Na2CdGeSe2S2 (C2)

Na2CdGeSe2S2 was built from K2CdGeSe4 (I-42m; itself a constructed crystal) by replacing K by Na, then replacing 50% of the Se by S in an ordered pattern.

PBEsol: plane-wave DFT, gave the structure
HSE06: hybrid DFT, at the PBEsol geometry
DD-RSH-CAM: dielectric-dependent hybrid DFT, at the PBEsol geometry

Computing times, on virtual CPUs of a shared AMD EPYC server
Method | k-points | One run
PBEsol | 5×5×5 | 52 s on 1 CPU
HSE06 | 3×3×3 | 58 s on 1 CPU
DD-RSH-CAM | 3×3×3 | 84 s on 1 CPU
One run is the wall time to compute the 8-atom cell from scratch, at fixed geometry with those k-points, plus any analysis of its bands, orbitals and charges, which differs between methods. One run of DD-RSH-CAM leaves out the run for its permittivity.

The formation energy's elemental references include the S8 molecule. DD-RSH-CAM is a range-separated dielectric-dependent hybrid on PBE, with full exact exchange at short range and a share 1/ε∞ at long range. Its range is here the published mean, and isn't fitted. By the cell's electronic permittivity in r2SCAN, 1/ε∞ is 18.1%.

data_Na2CdGeSe2S2
_symmetry_space_group_name_H-M 'C2'
_symmetry_Int_Tables_number 5
_cell_length_a 9.538
_cell_length_b 7.501
_cell_length_c 6.57
_cell_angle_alpha 90
_cell_angle_beta 130.7
_cell_angle_gamma 90
loop_
_atom_site_label
_atom_site_fract_x
_atom_site_fract_y
_atom_site_fract_z
Na1 0 0.5351 0
Na2 0 0.48 0.5
Ge1 0 0.9943 0.5
Se1 0.3153 0.321 0.1007
S1 0.1761 0.1632 0.4631
Cd1 0 0.0223 0

At 0 K, PBEsol finds no imaginary vibration at the zone centre. Its PBEsol energy of mixing from Na2CdGeSe4 and Na2CdGeS4 in the I-42m structure is +4 meV/atom.

Property | Method and value
Band gap (eV) | PBEsol gives 1.67, HSE06 gives 2.73, DD-RSH-CAM gives 3.26
Formation energy (eV/atom) | PBEsol gives −0.738
Volume per atom (Å³) | PBEsol gives 22.27
Mean static permittivity | PBEsol gives 14.5

In PBEsol the gap is direct; the valence edge is mainly Se p and S p. r2SCAN in a DFT program has no result, as it relaxes the crystal to another structure. The machine-learned potential MACE-MPA-0 has no result, as it relaxes the crystal to another structure.